Relaxed structures from a DFT study of C on Ga's site at the perfect screw dislocation in GaAs (F-43m)

They can include metastable forms and reference structures, such as a clean host or a free molecule. Learned potentials proposed many of the starting structures, and made any amorphous part.

The defect in the dipole's cell (As288CGa287, charge -1), relaxed in r2SCAN:
576
Lattice="21.2493 -19.6576 2.0034 20.655 19.6576 -2.0062 0 0 16.0337" pbc="T T T"
Ga 30.109 10.217 -0.962
As 13.837 9.358 -0.759
Ga 13.836 6.903 -0.684
As 27.786 9.426 -0.74
As 25.469 6.183 -0.556
Ga 16.154 10.185 -0.603
Ga 23.125 10.26 -0.565
As 16.153 12.638 -0.571
Ga 25.433 13.553 -0.59
As 18.511 6.125 -0.507
Ga 20.822 6.965 -0.487
As 20.811 9.421 -0.531
As 23.115 12.717 -0.507
Ga 18.461 13.478 -0.477
Ga 18.542 3.673 -0.36
As 18.437 15.931 -0.331
Ga 20.734 16.785 -0.296
Ga 33.756 0.274 -0.011
Ga 40.703 0.398 0.028
As 20.647 19.234 -0.028
As 27.892 -0.356 0.065
Ga 5.783 0.482 0.114
As 25.698 -3.653 0.375
Ga 14.125 -2.957 0.385
Ga 28.005 -2.796 0.446
As 5.684 2.923 0.386
Ga 35.978 3.612 0.45
As 33.695 2.72 0.625
Ga 8 3.701 0.619
As 11.855 -3.887 0.697
As 8.007 6.168 0.729
As 30.409 -6.928 0.811
Ga 11.812 -6.304 0.778
Ga 31.282 6.921 0.912
Ga 30.073 0.371 0.984
As 10.334 9.412 0.969
As 31.288 9.386 0.992
As 9.461 -6.981 1.125
Ga 10.327 6.95 1.055
Ga 32.72 -6.132 1.183
As 32.709 -3.662 1.226
Ga 12.665 10.187 1.203
As 12.726 2.786 1.329
Ga 28.975 3.705 1.277
As 28.958 6.162 1.254
Ga 26.621 10.266 1.294
As 15.016 6.094 1.367
As 17.325 9.38 1.419
As 24.297 9.453 1.424
As 26.619 12.731 1.365
Ga 14.986 13.449 1.423
Ga 7.041 -2.77 1.53
Ga 15.031 3.637 1.518
As 21.99 6.156 1.527
Ga 17.332 6.925 1.473
Ga 24.303 6.997 1.454
Ga 19.638 10.218 1.474
As 19.627 12.672 1.521
Ga 21.936 13.514 1.522
As 4.741 -3.644 1.586
Ga 35.024 -2.924 1.59
As 26.644 2.93 1.588
As 10.713 -0.569 1.663
As 19.711 2.851 1.683
Ga 22.013 3.701 1.669
As 21.901 15.967 1.679
Ga 12.948 0.371 1.919
Ga 26.637 0.487 1.918
As 17.512 -0.452 2.025
As 34.923 -0.482 1.986
As 24.383 -0.388 2.028
Ga 2.272 0.436 2.007
Ga 19.809 0.404 1.971
Ga 37.228 0.372 2.042
As 6.956 -0.334 2.097
As 19.996 -16.808 2.298
Ga 22.299 -15.955 2.312
As 22.214 -3.682 2.291
Ga 17.574 -2.905 2.275
Ga 24.523 -2.829 2.325
As 22.279 -13.499 2.447
As 19.929 -6.984 2.443
Ga 22.241 -6.136 2.444
As 15.272 -3.756 2.406
As 37.172 2.816 2.403
Ga 4.529 3.732 2.408
Ga 17.621 -12.743 2.501
Ga 24.59 -12.659 2.517
As 17.62 -10.285 2.548
As 24.591 -10.2 2.544
Ga 19.934 -9.44 2.495
Ga 15.278 -6.212 2.542
As 15.308 -13.585 2.603
As 26.907 -6.899 2.591
As 29.237 -3.638 2.559
Ga 10.613 -2.917 2.616
Ga 26.903 -9.355 2.672
As 9.173 3.014 2.721
Ga 32.464 3.512 2.723
Ga 12.96 -9.494 2.766
As 12.968 -7.04 2.779
Ga 29.239 -6.105 2.759
As 32.426 6.011 2.845
Ga 30.113 10.235 3.043
Ga 9.074 0.609 3.068
As 11.521 6.113 3.129
As 33.921 -7.02 3.184
Ga 8.29 -6.106 3.191
Ga 31.51 -2.864 3.216
C 29.94 0.599 3.186
Ga 11.523 3.646 3.227
As 30.091 2.653 3.277
Ga 13.842 6.919 3.33
Ga 27.787 6.989 3.271
As 13.835 9.377 3.252
As 27.786 9.448 3.271
As 8.316 -3.634 3.365
Ga 16.155 10.191 3.407
Ga 23.122 10.252 3.444
As 16.149 12.644 3.441
Ga 25.429 13.542 3.41
As 18.503 6.114 3.503
As 25.464 6.192 3.457
Ga 20.816 6.958 3.522
As 20.808 9.413 3.478
As 23.114 12.708 3.501
Ga 18.459 13.482 3.534
As 36.227 -3.759 3.563
As 16.217 2.814 3.586
Ga 25.476 3.74 3.58
Ga 38.523 -2.908 3.695
Ga 3.545 -2.836 3.65
As 23.177 2.89 3.696
Ga 18.53 3.658 3.652
As 18.432 15.935 3.683
Ga 20.73 16.788 3.718
As 28.115 -0.19 3.846
As 38.46 -0.459 3.972
As 3.383 -0.396 3.993
As 20.962 -0.424 4.004
Ga 16.271 0.374 3.968
Ga 23.237 0.443 3.987
Ga 33.77 0.408 4.038
Ga 40.746 0.4 4.018
As 20.64 19.237 4.004
As 13.941 -0.482 4.071
As 31.401 -0.438 4.128
Ga 5.651 0.439 4.078
As 23.475 -16.771 4.291
Ga 18.823 -15.997 4.34
As 18.739 -3.731 4.294
Ga 21.04 -2.874 4.262
Ga 18.757 -6.187 4.44
As 25.755 -3.572 4.384
Ga 14.08 -2.928 4.391
Ga 28.099 -2.716 4.45
As 5.706 2.909 4.396
As 18.802 -13.538 4.482
As 25.759 -13.47 4.527
Ga 21.114 -12.691 4.462
As 21.113 -10.23 4.5
Ga 23.43 -9.38 4.532
As 16.447 -7.036 4.531
As 23.435 -6.914 4.471
Ga 35.981 3.629 4.468
Ga 16.44 -9.497 4.569
Ga 25.759 -6.054 4.554
Ga 14.108 -12.816 4.652
Ga 28.073 -12.646 4.695
As 14.125 -10.349 4.718
As 28.077 -10.192 4.698
As 11.747 -3.666 4.682
As 33.665 2.805 4.679
Ga 7.994 3.837 4.679
As 30.41 -6.952 4.829
Ga 11.76 -6.154 4.777
As 7.985 6.259 4.753
Ga 30.405 -9.409 4.922
Ga 31.277 6.908 4.907
As 10.337 9.422 4.98
As 31.284 9.376 4.986
As 9.452 -6.955 5.139
Ga 32.748 -6.218 5.147
Ga 10.332 6.964 5.061
As 32.767 -3.777 5.18
As 28.97 6.095 5.208
Ga 12.662 10.207 5.219
Ga 28.952 3.615 5.345
Ga 26.609 10.277 5.3
As 12.721 2.738 5.369
As 15.011 6.079 5.378
As 17.323 9.377 5.428
As 24.292 9.45 5.434
As 26.604 12.732 5.377
Ga 14.976 13.461 5.433
Ga 7.061 -2.812 5.505
Ga 15.029 3.614 5.539
As 21.984 6.159 5.538
Ga 17.329 6.919 5.484
Ga 24.295 6.994 5.467
Ga 19.638 10.217 5.483
As 19.63 12.673 5.53
Ga 21.942 13.518 5.53
As 4.747 -3.66 5.587
Ga 35.061 -2.937 5.562
As 26.62 2.927 5.605
Ga 9.04 0.557 5.677
As 19.709 2.851 5.69
Ga 22.011 3.706 5.678
As 21.911 15.973 5.685
As 35.034 -0.495 5.913
Ga 26.802 0.5 5.883
As 17.502 -0.46 5.975
As 6.831 -0.39 6.029
As 24.477 -0.37 5.974
Ga 19.784 0.401 5.954
Ga 37.307 0.365 6.005
Ga 12.856 0.331 6.136
Ga 2.277 0.436 6.057
As 20.006 -16.809 6.306
Ga 22.306 -15.96 6.317
As 22.222 -3.676 6.296
Ga 17.564 -2.91 6.27
Ga 24.528 -2.812 6.332
As 15.264 -3.764 6.386
As 37.18 2.803 6.402
Ga 4.526 3.731 6.391
As 22.285 -13.503 6.454
Ga 17.622 -12.736 6.508
Ga 24.595 -12.658 6.526
Ga 19.935 -9.436 6.503
As 19.932 -6.979 6.454
Ga 15.275 -6.22 6.536
Ga 22.245 -6.132 6.452
As 15.307 -13.572 6.624
As 17.62 -10.279 6.56
As 24.59 -10.202 6.551
As 26.905 -6.914 6.598
As 29.236 -3.633 6.581
Ga 12.954 -9.498 6.736
Ga 26.908 -9.375 6.673
As 12.958 -7.039 6.723
As 9.169 2.874 6.654
Ga 29.226 -6.098 6.763
Ga 10.612 -3.016 6.829
Ga 32.419 3.652 6.818
As 31.577 -0.508 6.879
As 32.455 6.113 6.866
Ga 30.109 10.218 7.046
Ga 31.566 -2.941 7.101
As 10.7 -0.589 7.086
As 11.505 6.112 7.133
As 33.906 -6.997 7.21
Ga 8.271 -6.113 7.212
Ga 11.479 3.648 7.203
Ga 27.787 6.977 7.239
As 30.105 2.895 7.35
Ga 13.834 6.912 7.333
As 13.831 9.37 7.256
As 27.784 9.434 7.253
As 8.274 -3.654 7.405
Ga 16.15 10.191 7.413
As 16.143 12.645 7.445
Ga 25.434 13.551 7.427
As 18.512 6.125 7.515
As 25.467 6.18 7.46
Ga 20.824 6.965 7.537
As 20.812 9.42 7.491
Ga 23.126 10.26 7.454
As 23.116 12.717 7.513
Ga 18.454 13.482 7.539
As 36.209 -3.748 7.578
As 16.245 2.818 7.604
Ga 25.476 3.73 7.624
Ga 38.507 -2.907 7.706
Ga 3.56 -2.829 7.654
As 23.175 2.888 7.702
Ga 18.545 3.673 7.663
As 18.428 15.934 7.687
Ga 20.727 16.785 7.721
Ga 33.748 0.328 7.886
Ga 23.257 0.439 7.943
As 38.416 -0.461 8.002
As 3.482 -0.385 8.013
As 20.954 -0.416 7.99
As 27.771 -0.387 7.98
Ga 16.437 0.382 7.978
Ga 40.703 0.396 8.035
As 20.634 19.233 7.989
As 14.193 -0.504 8.062
Ga 5.785 0.483 8.134
As 23.47 -16.769 8.306
Ga 18.824 -15.998 8.345
As 18.731 -3.718 8.297
Ga 21.037 -2.866 8.264
Ga 29.963 0.591 8.299
Ga 18.755 -6.174 8.447
As 25.697 -3.652 8.391
Ga 14.126 -2.956 8.401
As 5.685 2.924 8.405
As 18.799 -13.543 8.486
As 25.761 -13.47 8.539
Ga 21.109 -12.7 8.466
As 21.104 -10.244 8.506
Ga 23.417 -9.401 8.541
As 16.443 -7.014 8.54
As 23.41 -6.946 8.48
Ga 28.012 -2.814 8.488
Ga 35.963 3.603 8.463
Ga 16.445 -9.472 8.579
Ga 25.724 -6.105 8.565
As 33.657 2.737 8.648
Ga 8 3.702 8.637
Ga 14.127 -12.749 8.668
Ga 28.068 -12.626 8.738
As 14.124 -10.285 8.727
As 28.073 -10.177 8.723
As 11.856 -3.886 8.712
As 8.006 6.169 8.747
As 30.4 -6.94 8.835
Ga 11.812 -6.304 8.792
Ga 30.405 -9.4 8.933
Ga 31.29 6.954 8.941
As 10.331 9.417 8.99
As 31.293 9.413 9.008
As 9.462 -6.98 9.137
Ga 10.326 6.955 9.074
Ga 32.716 -6.147 9.165
As 32.719 -3.687 9.195
As 28.943 6.256 9.244
Ga 12.658 10.209 9.217
As 12.727 2.788 9.347
Ga 28.949 3.838 9.342
Ga 26.627 10.259 9.308
As 15.014 6.102 9.384
As 17.32 9.386 9.437
As 24.301 9.451 9.442
As 26.623 12.725 9.379
Ga 14.968 13.468 9.435
Ga 7.041 -2.771 9.548
Ga 15.03 3.642 9.536
As 21.998 6.153 9.548
Ga 17.331 6.93 9.492
Ga 24.311 6.995 9.477
Ga 19.635 10.222 9.492
As 19.621 12.677 9.539
Ga 21.931 13.516 9.539
As 4.741 -3.645 9.605
Ga 35.028 -2.912 9.574
As 26.663 2.908 9.608
As 10.715 -0.568 9.681
As 19.719 2.851 9.705
Ga 22.023 3.696 9.697
As 21.894 15.968 9.697
As 34.874 -0.481 9.93
Ga 12.95 0.372 9.938
Ga 26.61 0.442 9.947
As 17.525 -0.449 10.046
As 24.346 -0.397 10.01
Ga 2.263 0.434 10.026
Ga 19.827 0.404 9.997
Ga 37.19 0.365 10.018
As 6.956 -0.334 10.117
As 19.994 -16.811 10.318
Ga 22.298 -15.958 10.33
As 22.204 -3.69 10.303
Ga 17.58 -2.901 10.293
Ga 24.509 -2.838 10.341
As 15.277 -3.75 10.422
As 37.148 2.806 10.419
Ga 4.526 3.731 10.426
As 22.276 -13.502 10.464
Ga 17.618 -12.748 10.516
Ga 24.587 -12.662 10.534
Ga 19.93 -9.445 10.51
As 19.923 -6.988 10.458
Ga 22.233 -6.142 10.459
As 15.304 -13.587 10.62
As 17.617 -10.287 10.564
As 24.587 -10.205 10.561
As 26.905 -6.906 10.61
Ga 15.283 -6.205 10.559
As 29.265 -3.628 10.584
Ga 10.615 -2.917 10.633
Ga 26.9 -9.357 10.689
As 9.173 3.015 10.738
Ga 12.968 -9.478 10.784
As 12.973 -7.027 10.794
Ga 29.231 -6.082 10.777
Ga 30.115 0.585 10.822
Ga 32.469 3.631 10.795
As 32.477 6.099 10.87
Ga 9.075 0.609 11.086
As 11.52 6.117 11.146
Ga 30.118 10.243 11.067
As 33.9 -6.996 11.203
Ga 8.293 -6.108 11.207
Ga 31.59 -2.837 11.185
Ga 11.522 3.649 11.244
As 30.131 2.985 11.273
Ga 13.838 6.932 11.345
Ga 27.792 7.001 11.312
As 13.827 9.393 11.27
As 27.79 9.458 11.296
As 8.318 -3.635 11.381
Ga 16.148 10.203 11.422
Ga 25.432 13.535 11.427
As 18.505 6.115 11.519
As 25.475 6.185 11.477
Ga 20.82 6.958 11.539
As 20.809 9.414 11.494
Ga 23.124 10.253 11.46
As 16.136 12.657 11.455
As 23.113 12.708 11.516
As 36.201 -3.741 11.578
As 16.22 2.815 11.602
Ga 25.508 3.729 11.605
Ga 18.448 13.491 11.55
Ga 38.5 -2.901 11.709
Ga 3.541 -2.839 11.669
As 23.202 2.887 11.721
Ga 18.533 3.659 11.669
As 18.415 15.944 11.699
Ga 20.716 16.791 11.735
As 27.961 -0.31 11.886
As 38.416 -0.453 11.978
As 3.377 -0.398 12.011
As 20.994 -0.419 12.033
Ga 16.28 0.376 11.988
Ga 23.285 0.438 12.019
Ga 40.712 0.397 12.028
As 20.621 19.24 12.015
As 13.948 -0.479 12.089
Ga 33.757 0.291 12.069
Ga 5.646 0.438 12.095
As 31.559 -0.665 12.216
As 23.472 -16.773 12.309
As 18.746 -3.724 12.311
Ga 21.048 -2.87 12.281
Ga 18.803 -16.006 12.354
As 25.717 -3.628 12.395
Ga 14.085 -2.925 12.409
Ga 28.032 -2.745 12.446
As 5.705 2.908 12.413
As 18.792 -13.547 12.498
As 25.757 -13.471 12.545
Ga 21.104 -12.7 12.478
As 21.102 -10.242 12.517
Ga 23.417 -9.396 12.549
As 16.456 -7.021 12.548
As 23.414 -6.938 12.487
Ga 18.765 -6.178 12.458
Ga 35.938 3.602 12.492
Ga 16.456 -9.477 12.587
Ga 25.73 -6.085 12.57
Ga 14.141 -12.767 12.673
Ga 28.071 -12.644 12.713
As 14.147 -10.313 12.737
As 28.075 -10.192 12.715
As 11.75 -3.662 12.699
As 33.643 2.735 12.69
Ga 7.993 3.837 12.696
As 30.41 -6.939 12.848
Ga 11.763 -6.149 12.796
As 7.984 6.26 12.77
Ga 30.399 -9.393 12.94
Ga 31.292 6.927 12.945
As 10.336 9.426 12.996
As 31.293 9.392 13.013
Ga 10.33 6.969 13.078
As 9.455 -6.949 13.158
Ga 32.751 -6.205 13.203
As 32.753 -3.788 13.233
As 28.978 6.134 13.265
Ga 12.661 10.209 13.252
Ga 26.614 10.269 13.33
As 12.72 2.738 13.384
Ga 29.017 3.656 13.426
As 15.01 6.081 13.39
As 17.321 9.38 13.439
As 26.606 12.726 13.399
Ga 7.06 -2.815 13.521
Ga 17.327 6.921 13.497
Ga 24.302 6.994 13.483
As 24.294 9.449 13.451
Ga 19.637 10.22 13.496
As 19.628 12.676 13.541
Ga 14.974 13.464 13.461
Ga 21.94 13.519 13.544
As 4.748 -3.665 13.602
Ga 35.033 -2.934 13.599
As 26.675 2.931 13.628
Ga 15.028 3.615 13.552
As 21.99 6.156 13.554
Ga 9.038 0.556 13.693
As 19.715 2.851 13.706
Ga 22.019 3.701 13.692
As 21.909 15.975 13.696
Ga 26.864 0.498 13.915
As 17.516 -0.458 13.995
As 35.033 -0.5 13.988
As 6.829 -0.392 14.044
As 24.527 -0.37 14.038
Ga 19.803 0.402 13.976
Ga 37.288 0.354 14.047
Ga 2.263 0.436 14.071
Ga 12.855 0.331 14.151
As 19.993 -16.811 14.32
Ga 22.296 -15.963 14.332
As 22.224 -3.676 14.316
Ga 17.57 -2.907 14.289
Ga 24.534 -2.819 14.346
As 15.269 -3.76 14.404
As 37.173 2.799 14.419
Ga 4.523 3.731 14.407
As 22.281 -13.505 14.471
Ga 17.615 -12.745 14.529
Ga 24.592 -12.659 14.543
Ga 19.933 -9.439 14.522
As 19.931 -6.98 14.472
Ga 22.243 -6.133 14.469
As 15.304 -13.587 14.641
As 17.62 -10.283 14.578
As 24.59 -10.202 14.568
As 26.911 -6.91 14.611
Ga 15.281 -6.214 14.555
As 29.251 -3.594 14.585
Ga 26.909 -9.368 14.69
As 12.963 -7.03 14.743
As 9.168 2.873 14.67
Ga 12.963 -9.486 14.759
Ga 29.228 -6.053 14.772
Ga 10.612 -3.017 14.846
Ga 32.391 3.59 14.838
As 32.458 6.071 14.885
As 10.697 -0.59 15.101
As 11.505 6.11 15.148
Ga 8.271 -6.114 15.232
Ga 31.589 -2.824 15.156
Ga 11.478 3.647 15.218
As 33.906 -6.998 15.257
As 31.558 -0.393 15.292
Ga 27.798 6.965 15.292
As 8.274 -3.655 15.422
As 30.135 2.699 15.392
As 36.201 -3.745 15.611
As 16.242 2.818 15.616
Ga 25.481 3.733 15.616
Ga 38.497 -2.904 15.735
Ga 3.559 -2.83 15.667
As 23.181 2.886 15.718
As 38.419 -0.458 16.037
As 3.479 -0.385 16.023
As 20.973 -0.414 16.02
Ga 16.433 0.381 15.989
Ga 23.283 0.437 15.977
As 14.191 -0.505 16.076
As 23.466 -16.769 16.32
As 18.735 -3.717 16.317
Ga 21.042 -2.865 16.284
Ga 18.814 -16 16.361
As 18.799 -13.544 16.506
Ga 21.108 -12.7 16.483
As 21.105 -10.243 16.524
As 23.411 -6.945 16.497
Ga 18.757 -6.174 16.466
As 25.761 -13.469 16.556
Ga 16.444 -9.476 16.596
Ga 23.417 -9.4 16.557
As 16.444 -7.016 16.559
Ga 25.726 -6.105 16.573
Ga 14.12 -12.763 16.682
As 14.124 -10.295 16.745
As 28.075 -10.172 16.74
Ga 28.068 -12.623 16.755
Ga 30.408 -9.391 16.948
